Relaxed structures: GaAs0.6875Sb0.3125/Al0.875Ga0.125As on Al0.75Ga0.25As(001)

Each layer is strained to the substrate's lattice, and an alloy is one quasirandom cell.

Bulk GaAs0.6875Sb0.3125, strained in its (001) plane (11 As, 16 Ga and 5 Sb atoms), relaxed in r2SCAN+rVV10:
32
Lattice="8.0073 0 0 0 8.0073 0 0 0 11.8222" pbc="T T T"
Ga 0.11 0.091 0.747
Ga 0.002 3.926 0.816
Ga 3.878 8.002 0.849
Ga 4.01 3.999 0.916
As 1.968 0.016 2.304
Sb 6.022 0.005 2.272
As 1.983 3.989 2.292
As 6.03 3.981 2.307
Ga 1.996 1.995 3.724
Ga 1.983 6.013 3.703
Ga 6.005 2.069 3.814
Ga 6.022 5.921 3.795
As 0.027 1.999 5.174
As 3.972 2 5.167
As 0.029 6.006 5.176
As 3.974 6.005 5.168
Ga 0.005 0.001 6.608
Ga 3.998 0.015 6.619
Ga 0.089 4.002 6.55
Ga 3.906 3.989 6.564
As 6.02 0.034 8.049
As 1.985 3.979 8.039
As 1.99 0.016 8.05
Sb 6.013 3.993 8.067
Ga 2 5.986 9.409
Ga 1.936 2.015 9.504
Ga 6 6.119 9.522
Ga 6.103 1.916 9.617
As 0.05 2.011 11.08
Sb 3.982 2.004 11.094
Sb 0.034 6.005 11.072
Sb 3.964 5.995 11.085

Bulk Al0.875Ga0.125As, strained in its (001) plane (Al0.875Ga0.125As), relaxed in r2SCAN+rVV10:
{"group": "C2", "cell": {"a": 11.324, "b": 11.324, "c": 11.333, "beta": 90.0}, "sites": [["Al", "4c", 0.1248, 0.8749, 0.1251], ["Al", "4c", 0.1249, 0.375, 0.6247], ["Al", "4c", 0.125, 0.6251, 0.8749], ["Al", "4c", 0.125, 0.1251, 0.3751], ["Al", "4c", 0.1251, 0.1248, 0.8749], ["Al", "4c", 0.1251, 0.375, 0.1251], ["Al", "4c", 0.1252, 0.8749, 0.6253], ["As", "2a", 0, 0.2501, 0], ["As", "2a", 0, 0.75, 0], ["As", "2b", 0, 0.2499, 0.5], ["As", "2b", 0, 0.7503, 0.5], ["As", "4c", 0.0001, 0.9999, 0.2501], ["As", "4c", 0.0002, 0.4998, 0.7501], ["As", "4c", 0.2498, 0.9999, 0.4999], ["As", "4c", 0.2499, 0.2502, 0.75], ["As", "4c", 0.25, 0.4999, 0.9998], ["As", "4c", 0.25, 0.2499, 0.2499], ["Ga", "4c", 0.1249, 0.6249, 0.3751]]}

A superlattice of the two layers (21 Al, 42 As, 27 Ga and 6 Sb atoms), relaxed in r2SCAN:
96
Lattice="8.0073 0 0 0 8.0073 0 0 0 34.7413" pbc="T T T"
Ga 0.072 8.005 0.732
Ga 3.92 8.006 0.729
Ga 0.001 4.009 0.841
Ga 4 4.006 0.84
As 2 8.003 2.216
As 2.003 4.011 2.27
As 6.002 4.008 2.281
Sb 5.998 8 2.26
Ga 2 1.982 3.658
Ga 2.01 6.029 3.681
Ga 6.005 2.08 3.773
Ga 5.997 5.923 3.795
As 0.034 1.998 5.131
As 3.968 1.999 5.133
As 0.035 6.012 5.142
As 3.97 6.01 5.183
Ga 0.095 4.002 6.521
Ga 0.007 0.004 6.586
Ga 3.999 0.028 6.614
Ga 3.904 3.978 6.555
As 1.988 0.02 8.042
As 6.025 0.037 8.041
As 1.982 3.975 8.031
Sb 6.02 3.989 8.057
Ga 2.001 5.986 9.404
Ga 1.936 2.013 9.506
Ga 6.003 6.119 9.519
Ga 6.109 1.913 9.62
As 0.055 2.005 11.09
Sb 3.983 1.998 11.103
Sb 0.038 6.01 11.079
Sb 3.963 6.001 11.09
Ga 0.12 0.091 12.595
Ga 0.003 3.923 12.644
Ga 4.012 3.999 12.744
Ga 3.871 8.001 12.699
Sb 6.025 0.009 14.115
As 1.983 3.985 14.125
As 6.034 3.977 14.137
As 1.968 0.017 14.181
Ga 2.001 2.02 15.597
Ga 6.037 5.914 15.626
Ga 1.977 5.985 15.566
Ga 6.008 2.075 15.663
As 3.989 2.018 17.045
As 3.993 5.984 17
As 0.018 2.02 17.056
As 0.019 5.981 17.052
Al 0.002 8.004 18.445
Al 4.004 7.994 18.43
Al 0.019 4.001 18.485
Ga 3.984 4.011 18.466
As 2.004 4.005 19.914
As 6.003 4.006 19.879
As 2.008 8.002 19.867
As 6.002 8.002 19.862
Al 2.008 1.99 21.306
Al 5.999 1.997 21.292
Al 2.005 6.014 21.312
Al 6.002 6.007 21.299
As 4.008 1.997 22.728
As 8.003 1.998 22.718
As 4.006 6.009 22.729
As 8.004 6.008 22.724
Al 8.005 0 24.148
Al 4.002 4.004 24.148
Al 8.006 4.003 24.144
Al 4.004 8.006 24.153
As 2 0.001 25.572
As 6.005 0.005 25.568
As 1.999 4.002 25.57
As 6.005 3.999 25.568
Al 1.998 2.002 26.997
Al 6.004 2 26.997
Al 1.997 6.005 26.992
Ga 6.004 6.007 26.99
As 4.003 1.992 28.415
As 8.002 1.996 28.417
As 4.001 6.015 28.414
As 8.005 6.011 28.419
Ga 4.009 4.004 29.825
Al 7.992 4.003 29.825
Al 4.003 0.001 29.854
Al 8.003 0.001 29.851
As 1.994 4.004 31.226
As 1.999 -0.001 31.277
As 6.004 0.001 31.282
As 6.004 4.003 31.266
Al 2.001 2.029 32.67
Al 6 2.009 32.7
Al 2 5.978 32.668
Al 6.001 6 32.697
As 0.012 2.032 34.105
As 3.986 2.03 34.104
As 0.012 5.977 34.098
As 3.986 5.977 34.1
